Relaxed structures from a DFT study of interstitial H near the interface of amorphous Al2O3 on amorphous SiO2

They can include metastable forms and reference structures, such as a clean host or a free molecule. Learned potentials proposed many of the starting structures, and made any amorphous part.

A periodic cell (Al52HO148Si35, charge +1), relaxed in r2SCAN:
236
Lattice="11 0 0 0 11 0 0 0 24.3453" pbc="T T T"
Al 2.427 8.324 0.041
Al 5.353 0.954 0.118
Al 2.528 2.913 0.136
O 2.822 6.295 0.117
Si 7.258 7.424 0.117
Si 8.943 5.127 0.337
O 4.25 8.609 0.325
O 1.117 1.935 0.465
O 4.062 2.115 0.52
Al 6.024 4.78 0.511
O 2.447 10.2 0.642
Al 0.98 0.169 0.797
Al 10.604 2.836 0.859
O 7.676 4.324 1.056
O 6.227 6.525 1.06
O 9.48 1.636 1.235
Al 9.93 7.715 1.207
O 8.196 8.32 1.154
O 9.527 6.004 1.63
Al 3.929 9.892 1.623
O 5.171 0.143 1.723
O 1.966 7.885 1.731
O 2.686 3.791 1.772
Al 2.448 6.187 1.875
O 5.446 4.059 2.019
Al 4.181 2.878 2.165
O 0.055 3.74 2.357
O 0.679 10.78 2.533
Al 8.531 1.296 2.586
O 10.589 8.439 2.601
Al 7.532 9.117 2.747
O 4.018 6.237 2.81
Al 5.703 6.852 2.757
O 5.888 8.539 2.804
O 7.559 10.844 2.769
Al 7.106 4.055 2.943
Al 1.329 9.096 2.897
Al 10.123 5.074 3.008
H 4.266 5.305 2.98
O 7.067 2.243 3.088
Al 5.942 0.801 3.249
O 3.138 9.751 3.193
Al 1.579 3.685 3.277
O 1.588 5.624 3.343
O 4.426 1.919 3.608
O 8.7 4.294 3.688
O 6.388 5.611 3.829
Al 0.344 0.8 3.926
O 1.642 1.972 3.892
O 9.649 1.371 3.966
O 8.414 8.342 4.035
O 10.177 6.188 4.314
Al 10.226 7.934 4.341
O 2.894 3.945 4.467
O 1.002 8.484 4.547
Al 3.877 10.194 4.717
O 5.555 10.764 4.665
Al 2.69 5.635 4.923
Al 3.204 2.237 5.01
Al 9.438 2.37 5.418
O 10.862 3.398 5.388
Al 9.111 5.155 5.398
O 0.249 10.843 5.46
O 2.989 0.463 5.592
O 4.275 5.728 5.706
Al 6.134 5.937 5.665
O 3.525 8.74 5.673
Al 7.875 8.176 5.757
O 7.933 6.351 5.915
O 8.373 3.615 6.07
O 6.061 7.716 6.093
Al 1.836 8.285 6.051
O 7.981 10.006 6.068
O 9.822 8.287 6.175
Al 6.504 10.986 6.214
O 1.866 6.551 6.276
Al 9.687 10.408 6.447
Al 1.588 0.113 6.605
O 6.549 1.636 6.551
O 9.521 1.222 6.726
O 3.545 2.889 6.701
O 10.25 5.486 6.768
O 6.029 4.567 6.878
Al 4.713 8.468 6.939
Al 10.994 3.952 7.035
Al 7.056 3.153 7.106
Al 4.289 4.551 7.218
O 5.603 9.951 7.255
O 1.655 9.496 7.394
O 1.589 4.223 7.65
O 1.264 1.444 7.687
Al 9.814 6.926 7.67
Al 1.833 5.92 8.052
Al 2.53 2.774 8.245
O 10.104 10.475 8.19
Al 10.509 1.312 8.336
O 3.602 5.911 8.308
O 10.132 3.118 8.364
O 0.413 6.975 8.535
O 8.73 8.135 8.524
O 3.975 8.771 8.556
O 8.657 5.71 8.74
O 7.324 3.311 8.9
O 4.248 3.644 8.961
Al 5.687 9.637 9.012
Al 2.407 9.391 9.055
Al 8.912 9.724 9.245
Al 8.951 4.056 9.311
O 7.304 10.42 9.318
Al 7.706 7.016 9.416
O 6.19 7.944 9.628
O 5.04 0.165 9.701
Al 5.826 3.664 9.822
O 1.922 2.73 9.922
O 1.78 5.474 10.037
O 2.409 10.881 9.973
Al 3.768 5.353 10.11
O 10.828 1.054 10.172
Al 0.659 6.891 10.311
O 1.889 8.211 10.344
O 5.638 5.313 10.379
Al 6.658 0.684 10.507
Al 1.566 1.257 10.829
O 8.286 1.28 10.896
O 9.748 4.194 10.86
O 9.492 9.909 10.852
O 5.902 2.436 11.101
O 7.761 6.787 11.15
O 3.997 6.866 11.143
Al 4.023 10.869 11.105
Si 9.634 0.458 11.203
Al 1.521 3.979 11.225
Al 5.854 7 11.247
O 10.294 7.321 11.205
Si 2.949 8.007 11.644
O 3.309 4.178 11.653
O 3.728 9.343 11.842
O 5.806 10.955 11.935
O 3.054 0.993 12.072
O 0.934 2.432 12.184
O 7.575 4.013 12.223
Si 9.032 7.121 12.164
Si 9.154 4.331 12.366
O 0.896 5.11 12.438
Si 6.419 2.997 12.598
O 10.179 0.677 12.708
O 2.022 7.458 12.827
O 6.003 7.794 12.81
O 9.24 5.786 13.042
O 8.571 8.3 13.155
Si 10.78 2.062 13.312
O 5.288 3.909 13.314
Si 3.682 4.047 13.259
O 9.739 3.26 13.394
Si 6.083 0.277 13.501
O 6.842 1.727 13.509
Si 1.613 6.033 13.534
Si 3.22 1.124 13.709
Si 7.077 8.448 13.815
O 3.097 2.713 13.989
O 3.013 5.314 14.015
O 6.879 10.051 14.134
O 4.638 0.524 14.18
O 2.112 0.233 14.456
O 0.616 6.381 14.731
O 0.16 1.795 14.849
O 7.067 7.745 15.268
Si 1.032 0.659 15.593
O 0.185 10.406 16.108
Si 10.947 6.524 16.18
O 9.761 5.448 16.443
O 10.329 8.006 16.407
O 1.798 1.302 16.837
Si 6.86 7.852 16.858
O 5.386 7.275 17.198
Si 10.664 9.357 17.226
O 1.115 6.279 17.259
O 7.056 9.43 17.317
O 8.141 1.198 17.625
O 7.79 6.753 17.601
O 1.649 3.733 17.687
Si 8.82 5.527 17.77
O 3.187 8.306 17.88
O 8.165 4.025 17.967
O 9.422 9.973 18.037
Si 7.944 10.593 18.081
Si 1.83 2.211 18.15
Si 1.844 5.238 18.232
O 3.407 5.668 18.218
Si 4.202 7.092 18.242
O 0.712 9.017 18.394
Si 7.995 2.533 18.607
O 3.264 2.016 18.884
O 9.741 6.032 19.013
Si 2.202 8.996 18.95
O 0.714 1.686 19.234
O 2.651 10.503 19.22
O 6.516 2.293 19.264
O 7.275 10.763 19.562
O 1.141 5.267 19.704
O 4.706 7.24 19.796
Si 3.318 0.775 19.926
O 9.047 2.457 19.869
Si 6.33 0.946 20.167
O 4.822 0.418 20.257
Si 10.695 5.742 20.285
O 2.33 8.119 20.314
Si 0.772 1.327 20.83
Si 3.657 7.5 21.005
O 9.818 4.691 21.136
O 2.36 1.164 21.204
O 10.964 0.014 21.304
Si 9.585 3.127 21.254
O 10.995 6.882 21.363
O 0.037 2.511 21.648
O 6.648 1.3 21.684
O 3.347 6.162 21.853
O 4.323 8.57 22.019
O 9.883 8.94 22.302
O 8.53 2.878 22.461
Si 0.056 7.857 22.63
Si 10.121 10.501 22.607
O 8.716 0.265 22.807
Si 7.721 1.528 22.846
O 1.556 8.391 22.915
O 2.496 4.017 23.203
Si 3.412 5.332 23.225
Si 5.08 9.103 23.304
O 6.533 8.371 23.425
O 5.115 10.676 23.362
O 4.943 4.902 23.57
O 8.136 6.234 23.767
O 10.883 10.55 24.017
O 10.649 7.253 24.087
O 6.863 1.735 24.203
O 10.091 4.166 24.199

A periodic cell (Al52HO148Si35, charge +1), relaxed in r2SCAN:
236
Lattice="11 0 0 0 11 0 0 0 24.3453" pbc="T T T"
Al 2.394 2.849 0
Al 2.376 8.499 0.014
O 4.005 2.12 0.123
O 0.919 1.907 0.217
O 2.915 6.426 0.197
Si 7.051 7.36 0.277
O 4.186 8.822 0.395
Si 8.793 5.107 0.477
Al 5.905 4.801 0.568
O 2.335 10.388 0.551
Al 0.764 0.207 0.744
Al 10.463 2.764 0.842
O 9.415 1.473 1.199
O 7.511 4.33 1.242
O 5.962 6.507 1.217
Al 9.813 7.745 1.21
O 8.031 8.27 1.243
Al 3.77 10.155 1.577
O 4.97 0.536 1.702
O 2.611 3.269 1.747
O 9.477 6.019 1.663
O 1.876 8.086 1.679
Al 2.382 6.422 1.902
Al 4.097 2.372 1.974
O 5.164 3.927 1.997
O 10.913 3.465 2.398
O 0.588 10.871 2.511
Al 8.482 1.248 2.59
H 4.61 4.461 2.598
O 10.516 8.493 2.583
O 1.216 5.456 2.733
O 7.402 10.848 2.737
Al 7.416 9.096 2.837
Al 10.372 5.117 2.945
Al 1.232 9.213 2.886
Al 5.417 6.829 2.953
O 5.802 8.492 2.979
O 7.072 2.293 3.13
Al 1.546 3.6 3.133
Al 7.228 4.096 3.08
O 3.685 6.394 3.168
O 3.08 9.942 3.167
Al 5.921 0.897 3.343
O 4.395 1.958 3.681
O 8.829 4.376 3.68
O 6.294 5.51 3.844
Al 0.288 0.857 3.95
O 9.559 1.324 3.997
O 1.624 1.966 3.972
O 8.407 8.367 4.064
O 10.287 6.213 4.311
Al 10.217 7.946 4.33
O 2.724 4.073 4.401
O 1.001 8.526 4.507
Al 3.865 10.273 4.712
O 5.559 10.798 4.693
Al 3.015 5.731 4.822
Al 3.138 2.333 5.008
Al 9.22 5.136 5.345
Al 9.393 2.343 5.45
O 10.818 3.346 5.426
O 0.235 10.863 5.463
O 3 0.51 5.631
O 3.576 8.764 5.608
O 4.427 5.67 5.794
Al 6.24 5.885 5.751
Al 7.905 8.167 5.784
O 8.006 6.328 5.87
O 8.338 3.626 6.023
Al 1.882 8.305 5.985
O 7.99 10.001 6.088
O 2.004 6.565 6.154
O 6.119 7.677 6.153
O 9.841 8.288 6.175
Al 6.524 10.992 6.242
Al 9.697 10.4 6.46
Al 1.589 0.133 6.598
O 6.569 1.642 6.575
O 3.535 2.958 6.675
O 9.489 1.206 6.766
O 10.301 5.473 6.76
Al 4.74 8.475 6.905
Al 0.005 3.921 7.049
O 6.11 4.574 7.022
Al 7.111 3.14 7.157
Al 4.351 4.533 7.275
O 1.69 9.495 7.349
O 5.62 9.947 7.256
O 1.264 1.455 7.693
O 1.579 4.224 7.679
Al 9.849 6.911 7.651
Al 1.866 5.93 7.928
O 10.141 10.451 8.195
Al 2.537 2.789 8.253
O 3.597 5.877 8.326
Al 10.515 1.298 8.354
O 10.131 3.1 8.374
O 0.477 6.982 8.475
O 8.761 8.113 8.515
O 3.992 8.741 8.523
O 8.7 5.689 8.74
O 7.366 3.275 8.952
O 4.266 3.595 8.963
Al 2.432 9.387 9.02
Al 5.713 9.605 9.006
Al 8.94 9.701 9.244
Al 8.982 4.042 9.344
O 7.331 10.395 9.312
Al 7.739 6.993 9.412
O 6.219 7.918 9.619
O 5.063 0.127 9.7
Al 5.84 3.644 9.834
O 1.928 2.724 9.931
O 2.434 10.872 9.955
Al 3.746 5.343 10.133
O 1.777 5.465 10.098
O 10.841 1.027 10.183
Al 0.69 6.891 10.262
O 1.905 8.219 10.314
O 5.631 5.291 10.384
Al 6.678 0.656 10.507
Al 1.587 1.242 10.825
O 8.303 1.24 10.914
O 9.799 4.168 10.879
O 9.516 9.873 10.854
O 5.914 2.41 11.106
O 7.781 6.753 11.143
O 4.013 6.87 11.127
Al 4.04 10.848 11.103
Si 9.654 0.422 11.216
Al 1.517 3.965 11.246
Al 5.868 6.978 11.232
O 10.314 7.27 11.174
Si 2.951 7.998 11.624
O 3.322 4.166 11.66
O 3.717 9.336 11.859
O 5.821 10.933 11.934
O 3.083 0.986 12.062
O 0.947 2.391 12.189
O 7.601 3.99 12.202
Si 9.057 7.089 12.152
Si 9.182 4.303 12.376
O 0.906 5.014 12.53
Si 6.442 2.981 12.594
O 10.195 0.637 12.723
O 2.008 7.41 12.774
O 6.02 7.789 12.785
O 9.265 5.761 13.044
O 8.59 8.262 13.152
Si 10.793 2.03 13.316
O 5.316 3.9 13.309
Si 3.708 4.043 13.262
O 9.736 3.215 13.401
Si 6.105 0.264 13.496
O 6.864 1.713 13.509
Si 1.637 6.007 13.543
Si 3.246 1.118 13.699
Si 7.09 8.434 13.798
O 3.124 2.705 13.988
O 3.059 5.321 14.021
O 6.913 10.04 14.117
O 4.661 0.512 14.177
O 2.136 0.227 14.444
O 0.662 6.415 14.739
O 0.177 1.782 14.855
O 7.026 7.744 15.258
Si 1.065 0.653 15.586
O 0.225 10.399 16.109
Si 10.975 6.537 16.177
O 9.785 5.458 16.411
O 10.342 8.011 16.412
O 1.837 1.305 16.824
Si 6.85 7.866 16.851
Si 10.671 9.367 17.222
O 1.14 6.286 17.259
O 5.386 7.311 17.258
O 7.059 9.445 17.301
O 8.127 1.211 17.57
O 7.79 6.759 17.562
O 1.7 3.743 17.683
Si 8.835 5.549 17.73
O 8.186 4.045 17.938
O 3.181 8.34 17.924
O 9.426 10.002 18.01
Si 1.87 2.216 18.133
Si 7.947 10.614 18.051
Si 1.861 5.248 18.241
O 3.417 5.704 18.28
Si 4.2 7.134 18.301
O 0.696 9.035 18.413
Si 8.003 2.545 18.555
O 3.305 2.012 18.862
O 9.762 6.094 18.953
Si 2.177 9.015 18.985
O 0.761 1.68 19.221
O 6.524 2.317 19.222
O 2.624 10.515 19.29
O 7.297 10.8 19.543
O 1.122 5.257 19.695
O 9.07 2.434 19.802
Si 3.338 0.795 19.93
O 4.68 7.308 19.866
Si 6.338 0.977 20.132
O 4.842 0.411 20.233
Si 10.675 5.76 20.244
O 2.274 8.126 20.342
Si 0.816 1.39 20.832
O 9.728 4.72 21.032
Si 3.597 7.531 21.054
O 2.407 1.243 21.214
Si 9.601 3.151 21.166
O 0.018 0.107 21.393
O 10.979 6.847 21.367
O 0.087 2.629 21.559
O 6.617 1.375 21.653
O 3.314 6.194 21.902
O 4.179 8.626 22.11
O 9.857 8.966 22.109
O 8.581 2.871 22.386
Si 10.948 7.861 22.601
Si 10.074 10.487 22.57
O 8.671 0.262 22.734
Si 7.736 1.566 22.781
O 1.444 8.372 22.947
O 2.324 4.18 23.306
Si 3.356 5.4 23.299
Si 5.048 9.113 23.341
O 5.298 10.659 23.326
O 6.396 8.234 23.481
O 4.875 4.883 23.588
O 7.868 6.127 23.924
O 10.394 7.304 24.022
O 10.717 10.382 24.044
O 6.894 1.835 24.146
Al 5.369 1.067 24.24
O 9.87 4.116 24.273

A periodic cell (Al52HO148Si35, charge +1), relaxed in r2SCAN:
236
Lattice="11 0 0 0 11 0 0 0 24.3453" pbc="T T T"
Al 5.438 1.055 0.091
Al 2.504 2.852 0.081
O 0.959 2.012 0.232
Si 7.063 7.484 0.211
O 3.047 6.137 0.335
O 3.962 8.948 0.264
Si 8.837 5.239 0.402
O 4.152 2.203 0.475
Al 5.958 4.877 0.553
O 2.163 10.602 0.614
Al 10.514 2.906 0.782
Al 0.469 0.386 0.853
O 7.597 4.407 1.127
O 9.687 1.415 1.211
O 6.023 6.624 1.181
Al 9.875 7.794 1.171
O 8.075 8.357 1.195
Al 3.663 10.283 1.519
O 1.782 8.133 1.568
O 5.147 0.214 1.696
O 2.581 3.559 1.738
O 9.462 6.106 1.654
Al 2.352 6.463 1.879
O 5.362 4.244 2.084
Al 4.164 2.983 2.152
O 10.868 3.579 2.372
Al 8.547 1.27 2.532
O 10.467 8.552 2.587
O 0.515 10.906 2.595
O 7.517 10.838 2.741
O 1.157 5.586 2.821
Al 7.572 9.108 2.782
Al 5.367 6.588 2.882
Al 1.199 9.254 2.859
O 7.086 2.283 2.969
Al 7.134 4.127 2.981
Al 10.294 5.194 2.956
Al 1.499 3.729 3.132
O 5.899 8.355 3.073
O 3.038 9.955 3.126
Al 5.917 0.886 3.221
O 3.624 6.553 3.208
O 4.423 2.019 3.612
O 8.744 4.422 3.669
O 1.631 2.054 3.897
O 6.355 5.577 3.946
H 5.636 8.693 3.945
Al 0.284 0.952 3.993
O 9.545 1.396 3.988
O 8.399 8.371 4.089
O 10.188 6.267 4.333
Al 10.21 7.995 4.34
O 2.74 4.143 4.38
O 0.982 8.565 4.485
O 5.527 10.775 4.604
Al 3.783 10.377 4.663
Al 2.998 5.814 4.804
Al 3.122 2.413 4.974
Al 9.12 5.2 5.346
O 10.849 3.274 5.447
Al 9.362 2.37 5.463
O 0.229 10.928 5.484
O 2.962 0.602 5.602
O 3.541 8.86 5.567
O 4.393 5.761 5.819
Al 6.21 5.96 5.762
Al 7.91 8.226 5.813
O 8.336 3.672 6.044
O 7.984 6.408 6.015
O 6.078 7.791 6.029
Al 1.854 8.362 5.969
O 7.97 10.052 6.069
Al 6.498 0.037 6.186
O 1.978 6.628 6.152
O 9.842 8.362 6.175
O 6.536 1.699 6.47
Al 9.686 10.431 6.463
Al 1.579 0.186 6.612
O 3.506 3.014 6.654
O 10.279 5.478 6.728
O 9.441 1.228 6.781
Al 4.711 8.557 6.854
Al 10.979 3.93 7.042
O 6.08 4.618 7.01
Al 7.071 3.175 7.134
O 5.599 10.016 7.234
Al 4.322 4.58 7.271
O 1.684 9.54 7.341
Al 9.803 6.894 7.646
O 1.25 1.49 7.711
O 1.547 4.259 7.68
Al 1.833 5.966 7.904
O 10.128 10.472 8.197
Al 2.517 2.832 8.254
O 3.553 5.892 8.343
Al 10.492 1.32 8.362
O 10.111 3.117 8.38
O 0.436 6.986 8.475
O 8.729 8.125 8.497
O 3.983 8.762 8.482
O 8.692 5.698 8.757
O 7.331 3.286 8.932
O 4.244 3.605 8.95
Al 2.423 9.4 9.012
Al 5.704 9.619 8.986
Al 8.929 9.711 9.238
O 7.319 10.404 9.299
Al 8.955 4.043 9.35
Al 7.722 7.006 9.419
O 6.2 7.929 9.615
O 5.052 0.129 9.697
Al 5.81 3.648 9.834
O 1.908 2.746 9.932
O 2.424 10.881 9.946
Al 3.711 5.355 10.145
O 1.746 5.477 10.133
O 10.829 1.036 10.185
Al 0.663 6.902 10.262
O 1.891 8.226 10.3
O 5.605 5.295 10.388
Al 6.666 0.655 10.508
Al 1.578 1.255 10.817
O 8.291 1.244 10.904
O 9.772 4.163 10.888
O 9.501 9.878 10.851
O 5.904 2.406 11.101
O 7.759 6.763 11.149
O 3.995 6.885 11.126
Al 4.027 10.848 11.098
Si 9.641 0.427 11.217
Al 5.848 6.979 11.242
O 10.29 7.277 11.182
Al 1.495 3.972 11.26
Si 2.925 8.003 11.623
O 3.307 4.167 11.663
O 3.684 9.345 11.864
O 5.812 10.916 11.931
O 3.083 1.008 12.038
O 0.931 2.385 12.191
O 7.585 3.981 12.221
Si 9.035 7.09 12.163
Si 9.165 4.298 12.39
Si 6.428 2.963 12.598
O 0.89 4.993 12.568
O 10.172 0.64 12.727
O 1.98 7.399 12.764
O 5.997 7.762 12.812
O 9.246 5.76 13.049
O 8.563 8.257 13.168
Si 10.783 2.026 13.325
O 5.298 3.872 13.315
Si 3.694 4.032 13.264
O 9.727 3.213 13.415
Si 6.08 0.244 13.499
O 6.848 1.689 13.505
Si 1.637 5.998 13.555
Si 3.22 1.112 13.679
Si 7.065 8.409 13.829
O 3.094 2.697 13.987
O 3.068 5.321 14.019
O 6.867 10.015 14.14
O 4.631 0.506 14.165
O 2.093 0.193 14.37
O 0.695 6.405 14.775
O 0.177 1.769 14.862
O 7.026 7.718 15.291
Si 1.054 0.601 15.551
O 0.173 10.373 16.076
Si 0.021 6.469 16.223
O 9.813 5.405 16.425
O 10.42 7.948 16.492
O 1.906 1.192 16.77
Si 6.865 7.781 16.893
Si 10.705 9.346 17.238
O 1.165 6.132 17.3
O 5.424 7.153 17.289
O 7.059 9.355 17.379
O 8.162 1.124 17.596
O 7.845 6.694 17.584
O 1.629 3.57 17.74
Si 8.871 5.466 17.749
O 3.14 8.063 17.845
O 8.236 3.956 17.93
O 9.441 9.914 18.049
Si 1.873 2.034 18.128
Si 7.964 10.534 18.101
Si 1.872 5.075 18.275
O 3.448 5.477 18.28
Si 4.207 6.926 18.293
O 0.79 9.127 18.4
Si 8.052 2.469 18.568
O 3.293 1.902 18.9
Si 2.279 8.905 18.906
O 9.782 5.952 19.009
O 0.773 1.347 19.145
O 2.988 10.324 19.096
O 6.568 2.276 19.223
O 7.33 10.759 19.596
O 1.152 5.122 19.736
O 9.11 2.353 19.828
Si 3.416 0.634 19.903
O 4.659 7.163 19.853
Si 6.408 0.972 20.185
Si 10.703 5.607 20.29
O 2.297 8.084 20.309
O 4.913 0.45 20.364
Si 0.828 1.182 20.776
O 9.762 4.582 21.121
Si 3.621 7.515 21.056
O 2.381 0.866 21.156
Si 9.739 2.995 21.188
O 0.294 2.574 21.38
O 0.031 6.718 21.387
O 10.861 0.08 21.451
O 6.776 1.44 21.667
O 3.333 6.257 22.008
O 4.263 8.71 21.958
O 9.865 8.831 22.122
O 8.945 2.514 22.518
Si 0.005 7.767 22.576
Si 10.017 10.344 22.624
Si 7.83 1.399 22.858
O 1.471 8.393 22.86
O 8.546 10.956 22.867
O 2.567 4.013 23.193
Si 3.477 5.331 23.322
Si 4.935 9.258 23.283
O 5.111 10.827 23.298
O 5.05 4.901 23.49
O 6.322 8.443 23.552
O 7.933 6.299 23.855
O 10.518 7.247 24.037
O 10.729 10.277 24.089
O 7.023 1.699 24.233
O 9.919 4.243 24.202
Al 2.13 8.893 24.329

A periodic cell (Al52HO148Si35, charge +1), relaxed in r2SCAN:
236
Lattice="11 0 0 0 11 0 0 0 24.3453" pbc="T T T"
Al 2.201 8.914 0.024
O 0.956 1.959 0.096
O 4.204 2.242 0.134
Si 7.072 7.45 0.172
O 4.022 8.831 0.19
O 3.003 5.987 0.445
Si 8.723 5.181 0.51
Al 10.532 2.84 0.737
O 2.384 10.574 0.72
Al 0.698 0.346 0.848
Al 5.73 5.042 0.802
O 8.101 8.371 1.131
O 9.731 1.38 1.237
O 6.018 6.738 1.169
Al 9.844 7.76 1.19
O 7.423 4.478 1.295
O 1.855 8.106 1.62
Al 3.995 10.062 1.629
O 5.036 0.608 1.733
O 2.599 3.125 1.726
O 9.496 6.047 1.696
Al 4.211 2.484 1.977
Al 2.427 6.467 1.969
H 5.387 8.096 2.095
O 5.06 4.103 2.174
O 0 3.609 2.276
O 5.589 9.031 2.321
Al 8.578 1.241 2.515
O 10.481 8.556 2.586
Al 7.378 9.147 2.639
O 0.611 10.905 2.603
O 7.491 10.877 2.725
Al 1.272 9.243 2.884
O 7.146 2.271 3.039
Al 10.37 5.152 2.991
Al 1.596 3.588 3.079
Al 7.28 4.042 3.075
O 1.294 5.519 3.093
O 3.095 9.899 3.174
Al 5.977 0.892 3.314
O 3.607 6.404 3.313
O 4.473 1.996 3.72
O 8.878 4.338 3.698
Al 4.577 4.936 3.738
Al 0.293 0.893 4.006
O 9.584 1.398 3.98
O 8.19 8.359 3.976
O 1.596 2.062 4.071
O 2.978 4.071 4.24
O 6.284 5.05 4.172
O 10.179 6.29 4.321
Al 10.133 8.018 4.288
O 0.972 8.525 4.495
Al 3.845 10.247 4.71
O 5.55 10.763 4.653
Al 2.587 5.838 4.766
Al 3.179 2.274 5.003
Al 9.355 2.423 5.417
O 10.784 3.43 5.434
Al 9.151 5.193 5.354
O 0.218 10.884 5.492
O 2.987 0.5 5.633
O 4.262 5.578 5.611
Al 7.802 8.226 5.727
O 3.495 8.783 5.661
Al 6.2 5.907 5.801
O 7.95 6.397 5.902
Al 1.789 8.362 6.014
O 8.287 3.68 6.051
O 9.752 8.393 6.103
O 7.918 10.051 6.065
Al 6.454 0.03 6.229
O 1.846 6.615 6.216
O 6.008 7.676 6.171
Al 9.635 10.435 6.437
O 6.469 1.693 6.537
Al 1.565 0.16 6.62
O 9.446 1.258 6.723
O 3.455 2.973 6.653
O 10.231 5.525 6.772
Al 4.661 8.505 6.945
Al 7.019 3.188 7.133
Al 10.933 3.975 7.064
O 5.992 4.631 7.058
Al 4.229 4.567 7.221
O 5.562 9.976 7.253
O 1.62 9.53 7.388
O 1.214 1.49 7.691
O 1.529 4.267 7.657
Al 9.752 6.937 7.673
Al 1.78 5.966 8.012
Al 2.463 2.82 8.244
O 10.06 10.502 8.18
Al 10.451 1.336 8.333
O 3.552 5.949 8.258
O 10.069 3.139 8.38
O 0.371 7.021 8.517
O 8.689 8.154 8.513
O 3.935 8.796 8.563
O 8.615 5.724 8.75
O 7.287 3.302 8.93
O 4.169 3.658 8.949
Al 5.657 9.656 9.013
Al 2.364 9.416 9.051
Al 8.879 9.745 9.239
Al 8.901 4.069 9.345
O 7.274 10.443 9.305
Al 7.667 7.038 9.427
O 6.158 7.971 9.645
O 5.013 0.195 9.682
Al 5.763 3.677 9.813
O 1.854 2.768 9.915
O 1.745 5.514 10.024
O 2.373 10.914 9.95
Al 3.711 5.387 10.095
O 10.789 1.068 10.169
Al 0.615 6.921 10.302
O 1.838 8.245 10.343
O 5.58 5.329 10.365
Al 6.63 0.706 10.5
Al 1.529 1.285 10.817
O 9.456 9.922 10.849
O 8.255 1.295 10.899
O 9.725 4.208 10.878
O 5.862 2.447 11.092
O 3.953 6.899 11.123
Al 3.993 10.896 11.078
Si 9.602 0.472 11.207
Al 1.476 4.004 11.224
O 7.715 6.789 11.159
O 10.24 7.328 11.199
Al 5.809 7.011 11.257
O 3.27 4.197 11.636
Si 2.909 8.038 11.636
O 3.687 9.376 11.825
O 5.782 10.952 11.917
O 3.047 1.049 12.019
O 0.902 2.447 12.185
O 7.553 4.004 12.228
Si 8.986 7.126 12.175
Si 9.128 4.335 12.386
O 0.869 5.139 12.434
Si 6.388 2.992 12.593
O 10.147 0.691 12.711
O 1.997 7.482 12.826
O 5.951 7.77 12.838
O 9.206 5.793 13.052
Si 3.652 4.052 13.241
O 8.513 8.293 13.175
Si 10.76 2.068 13.325
O 5.257 3.908 13.299
O 9.722 3.27 13.415
Si 6.038 0.267 13.491
O 6.802 1.716 13.5
Si 1.604 6.051 13.529
Si 3.18 1.135 13.66
Si 7.02 8.428 13.851
O 3.058 2.72 13.97
O 3.006 5.329 13.995
O 4.586 0.526 14.149
O 6.81 10.035 14.144
O 2.043 0.206 14.316
O 0.63 6.383 14.742
O 0.156 1.791 14.859
O 7.013 7.732 15.309
Si 1.035 0.607 15.528
O 0.158 10.38 16.057
Si 0.03 6.449 16.227
O 9.814 5.404 16.457
O 10.476 7.939 16.52
O 1.935 1.174 16.724
Si 6.875 7.781 16.918
O 1.207 6.064 17.246
Si 10.738 9.354 17.243
O 5.442 7.141 17.314
O 7.074 9.357 17.389
O 8.167 1.123 17.603
O 7.869 6.705 17.607
O 1.652 3.516 17.762
Si 8.892 5.476 17.795
O 3.131 7.996 17.846
O 8.26 3.963 17.978
O 9.466 9.908 18.047
Si 1.923 1.977 18.11
Si 7.989 10.53 18.108
O 3.481 5.418 18.247
Si 1.901 5.032 18.258
Si 4.216 6.876 18.301
O 0.848 9.185 18.389
Si 8.097 2.461 18.592
O 3.354 1.834 18.858
Si 2.319 8.88 18.91
O 9.813 5.973 19.046
O 0.842 1.254 19.116
O 3.118 10.254 19.102
O 6.641 2.272 19.306
O 7.377 10.736 19.61
O 1.189 5.13 19.717
O 9.199 2.308 19.802
Si 3.493 0.59 19.893
O 4.64 7.095 19.865
Si 6.483 0.947 20.237
Si 10.749 5.593 20.316
O 2.296 8.059 20.314
O 4.976 0.472 20.414
Si 0.9 1.134 20.75
O 2.45 0.824 21.136
O 9.814 4.532 21.107
Si 3.627 7.509 21.073
Si 9.831 2.947 21.161
O 0.397 2.554 21.31
O 10.93 0.055 21.447
O 0.102 6.642 21.465
O 6.885 1.335 21.733
O 4.302 8.752 21.875
O 3.382 6.297 22.095
O 9.995 8.791 22.161
O 9.085 2.414 22.492
Si 0.108 7.711 22.645
Si 10.16 10.301 22.66
Si 7.97 1.329 22.904
O 1.585 8.328 22.904
O 8.694 10.894 22.97
O 2.495 4.049 23.154
Si 5.007 9.171 23.234
Si 3.469 5.31 23.37
O 6.397 8.352 23.404
O 5.244 10.725 23.363
O 5.022 4.88 23.616
O 8.002 6.268 23.885
O 10.627 7.241 24.117
O 10.957 10.247 24.084
Al 5.504 1.104 24.291
O 7.14 1.656 24.26
Al 2.516 2.789 24.286
O 9.718 4.122 24.28
